Relaxed point defects in LiBeSb (P63mc)

Each is one defect in a periodic cell, named by the atoms that it adds and removes. Nearby atoms may have rearranged, and its site needn't be the most stable one. Unless it was free, the lattice is the bulk crystal's, which may come from another functional.

One interstitial H atom (Be16HLi16Sb16, charge +1), loosely relaxed in r2SCAN:
49
Lattice="-6.2435 -3.6047 -6.7676 -6.2435 -3.6047 6.7676 -4.1623 7.2094 -6.7676" pbc="T T T"
Be -12.477 2.382 -9.323
Be -8.34 2.367 -9.31
Sb -14.574 1.184 -8.54
Sb -10.434 1.194 -8.536
Sb -8.302 4.768 -8.489
Li -8.444 0.048 -7.024
Li -12.485 -0.013 -6.928
Li -10.42 3.582 -6.914
Li -6.251 3.612 -6.921
Be -8.408 -2.42 -5.992
Be -14.57 1.176 -5.974
Be -6.293 1.246 -5.975
Be -10.461 1.21 -5.921
Be -4.208 4.797 -5.916
Sb -6.28 -1.217 -5.54
Sb -14.614 -1.209 -5.132
Sb -10.417 -1.204 -5.137
Sb -8.355 2.372 -5.13
Sb -4.204 2.385 -5.131
H -6.303 -1.224 -3.684
Li -10.432 -3.622 -3.572
Li -12.503 -0.023 -3.566
Li -10.421 3.577 -3.558
Li -6.273 3.599 -3.575
Li -6.256 -3.539 -3.506
Li -8.268 -0.058 -3.502
Li -4.235 -0.054 -3.516
Be -12.487 -4.838 -2.553
Be -10.396 -1.222 -2.554
Be -12.482 2.373 -2.545
Be -8.335 2.359 -2.541
Be -4.172 2.379 -2.549
Be -6.236 -1.235 -2.115
Sb -12.492 -2.421 -1.778
Sb -10.417 1.167 -1.765
Sb -2.096 1.186 -1.781
Sb -8.352 -2.429 -1.728
Sb -6.258 1.214 -1.725
Li -10.429 3.482 -0.25
Li -10.347 -3.568 -0.18
Li -4.206 -0.016 -0.159
Li -8.358 0.002 -0.145
Be -8.361 -2.397 0.881
Be -4.189 -2.403 0.884
Be -6.283 1.217 0.882
Sb -8.368 -4.819 1.635
Sb -6.274 -1.211 1.638
Sb -2.097 -1.195 1.628
Li -8.349 -0.021 3.215

One interstitial H atom (Be16HLi16Sb16, charge -1), loosely relaxed in r2SCAN:
49
Lattice="-6.2435 -3.6047 -6.7676 -6.2435 -3.6047 6.7676 -4.1623 7.2094 -6.7676" pbc="T T T"
Li -10.329 3.576 -10.217
Be -12.434 2.417 -9.237
Be -8.248 2.351 -9.164
Sb -14.512 1.182 -8.532
Sb -10.399 1.187 -8.434
Sb -8.254 4.793 -8.438
Li -8.297 0.017 -6.814
Li -12.621 0.14 -6.656
Li -5.992 3.675 -6.708
H -16.439 -0.133 -6.535
Be -15.306 0.667 -6.151
Be -4.068 5.685 -6.149
Be -6.161 1.148 -5.859
Be -8.274 4.792 -5.864
Be -8.388 -2.347 -5.821
Be -10.399 1.248 -5.849
Sb -10.409 -1.153 -5.06
Sb -4.153 2.347 -5.055
Sb -8.232 2.355 -5.123
Sb -6.297 -1.237 -5.037
Sb -14.43 -1.284 -4.941
Li -10.294 3.585 -3.873
Li -4.169 -0.024 -3.572
Li -10.382 -3.56 -3.499
Li -8.284 -0.049 -3.465
Li -12.466 0.05 -3.452
Li -6.186 3.614 -3.525
Be -8.267 2.37 -2.567
Be -12.452 -4.816 -2.527
Be -10.368 -1.227 -2.473
Be -4.183 2.376 -2.522
Be -6.193 -1.231 -2.447
Sb -10.351 1.183 -1.756
Sb -12.412 -2.438 -1.652
Sb -8.3 -2.394 -1.651
Sb -6.238 1.201 -1.679
Sb -2.16 1.27 -1.688
Li -6.214 -3.582 -0.121
Li -4.136 -0.023 -0.081
Li -10.361 -3.847 0.097
Li -8.476 0.076 0.103
Be -8.311 -2.383 0.933
Be -6.198 1.221 0.879
Sb -8.258 -4.767 1.706
Sb -6.196 -1.173 1.669
Sb -2.096 -1.154 1.724
Li -8.361 -0.044 3.307
Be -8.27 -4.765 4.235
Li -6.3 -3.552 5.453

One interstitial H atom (Be16HLi16Sb16, charge -3), loosely relaxed in r2SCAN:
49
Lattice="-6.2435 -3.6047 -6.7676 -6.2435 -3.6047 6.7676 -4.1623 7.2094 -6.7676" pbc="T T T"
Li -10.346 3.596 -10.222
Be -12.433 2.36 -9.464
Be -8.327 2.236 -9.194
Sb -14.533 1.22 -8.927
Sb -8.307 4.777 -8.643
Sb -10.47 1.12 -8.517
Li -6.285 3.564 -6.979
Li -8.333 0.046 -6.943
Li -16.15 0.21 -6.825
Li -13.017 0.274 -6.77
H -14.607 1.095 -6.343
Be -8.342 -2.389 -5.98
Be -6.178 1.111 -5.953
Be -10.46 1.231 -5.974
Be -4.144 4.772 -5.962
Sb -6.172 6.031 -5.259
Sb -10.447 -1.16 -5.151
Sb -4.172 2.33 -5.168
Sb -8.344 2.361 -5.227
Sb -14.608 -1.427 -4.97
Sb -6.419 -1.174 -4.964
Be -14.631 1.083 -4.976
Li -10.286 -3.583 -3.701
Li -6.223 3.574 -3.696
Li -4.166 -0.227 -3.563
Li -8.391 0.011 -3.454
Li -12.549 0.095 -3.506
Be -12.398 -4.706 -2.711
Be -8.323 2.412 -2.67
Be -10.424 -1.207 -2.564
Be -4.165 2.294 -2.573
Be -12.336 2.489 -2.474
Be -6.357 -1.189 -2.414
Sb -1.996 1.235 -1.763
Sb -8.395 -2.49 -1.742
Sb -12.412 -2.45 -1.742
Sb -10.34 1.222 -1.745
Sb -6.267 1.237 -1.748
Li -4.151 -0.068 -0.27
Li -6.166 -3.482 -0.192
Li -8.313 -0.104 -0.176
Li -10.444 -4.362 0.038
Be -8.419 -2.493 0.791
Be -4.155 -2.37 0.817
Be -6.243 1.288 0.816
Sb -6.224 -1.103 1.53
Sb -8.202 -4.734 1.746
Li -6.194 -3.417 3.088
Li -8.376 -0.151 3.276

One interstitial H atom (Be16HLi16Sb16, charge -2, atomic moments summing to 0.4 μB), loosely relaxed in r2SCAN:
49
Lattice="-6.2435 -3.6047 -6.7676 -6.2435 -3.6047 6.7676 -4.1623 7.2094 -6.7676" pbc="T T T"
Li -10.301 3.588 -10.203
Be -8.237 2.343 -9.148
Sb -14.473 1.208 -8.537
Sb -10.396 1.183 -8.417
Sb -8.244 4.789 -8.435
Li -8.298 0.005 -6.803
Li -5.913 3.727 -6.69
H -16.505 -0.079 -6.601
Li -12.642 0.134 -6.65
Be -15.329 0.657 -6.172
Be -4.062 5.744 -6.174
Be -6.154 1.165 -5.878
Be -8.272 4.78 -5.869
Be -8.416 -2.335 -5.809
Be -10.41 1.237 -5.832
Sb -8.217 2.362 -5.14
Sb -10.432 -1.161 -5.042
Sb -6.298 -1.24 -5.043
Sb -4.142 2.336 -5.031
Sb -14.433 -1.291 -4.935
Li -10.297 3.508 -3.951
Li -10.422 -3.58 -3.453
Li -8.294 -0.021 -3.478
Li -4.169 -0.035 -3.537
Li -6.176 3.652 -3.516
Li -12.463 0.055 -3.415
Be -12.483 -4.931 -2.563
Be -8.278 2.42 -2.597
Be -8.249 -4.758 -2.454
Be -6.186 -1.225 -2.451
Be -4.185 2.366 -2.497
Be -10.387 -1.225 -2.445
Sb -10.346 1.166 -1.782
Sb -8.29 -2.372 -1.657
Sb -6.256 1.205 -1.673
Sb -12.395 -2.455 -1.641
Sb -2.173 1.266 -1.642
Li -6.219 -3.59 -0.137
Li -4.145 -0.044 -0.061
Li -10.37 -3.861 0.103
Li -8.514 0.084 0.123
Be -8.308 -2.39 0.925
Be -6.195 1.196 0.871
Sb -8.283 -4.774 1.695
Sb -6.203 -1.2 1.677
Sb -2.076 -1.138 1.727
Li -8.337 -0.055 3.346
Be -8.222 -4.721 4.214
Li -6.266 -3.561 5.36

One interstitial H atom (Be16HLi16Sb16, atomic moments summing to 0.5 μB), loosely relaxed in r2SCAN:
49
Lattice="-6.2435 -3.6047 -6.7676 -6.2435 -3.6047 6.7676 -4.1623 7.2094 -6.7676" pbc="T T T"
Be -12.448 2.394 -9.343
Be -8.367 2.395 -9.323
Sb -14.546 1.162 -8.587
Sb -10.434 1.195 -8.543
Sb -8.275 4.75 -8.414
Li -8.416 0.025 -7.083
Li -12.49 0.006 -6.904
Li -6.24 3.601 -6.891
Be -8.4 -2.413 -6.021
Be -14.587 1.185 -6.012
Be -6.3 1.229 -6.009
Be -10.454 1.205 -5.938
Be -8.328 4.787 -5.853
Be -4.204 4.805 -5.929
Sb -6.286 -1.214 -5.641
Sb -14.629 -1.186 -5.13
Sb -10.4 -1.202 -5.138
Sb -8.359 2.349 -5.131
Sb -4.219 2.379 -5.132
Li -10.428 -3.623 -3.565
Li -8.017 -0.195 -3.555
Li -4.479 -0.182 -3.556
Li -12.5 -0.03 -3.57
Li -10.427 3.569 -3.559
Li -6.282 3.594 -3.578
Li -6.255 -3.269 -3.547
H -6.235 -1.212 -3.397
Be -10.368 -1.203 -2.57
Be -8.332 2.323 -2.559
Be -12.512 2.367 -2.557
Be -4.188 2.361 -2.564
Be -12.49 -4.84 -2.536
Be -6.221 -1.228 -2.015
Sb -12.495 -2.387 -1.816
Sb -10.419 1.169 -1.77
Sb -2.132 1.163 -1.821
Sb -8.369 -2.438 -1.68
Sb -6.26 1.247 -1.663
Li -10.431 3.523 -0.288
Li -10.39 -3.594 -0.223
Li -6.266 -3.611 -0.147
Li -8.347 -0.003 -0.143
Li -4.216 -0.025 -0.142
Be -8.392 -2.413 0.893
Be -6.284 1.243 0.909
Sb -8.382 -4.828 1.634
Sb -6.279 -1.215 1.647
Sb -2.078 -1.183 1.631
Li -8.355 -0.014 3.212
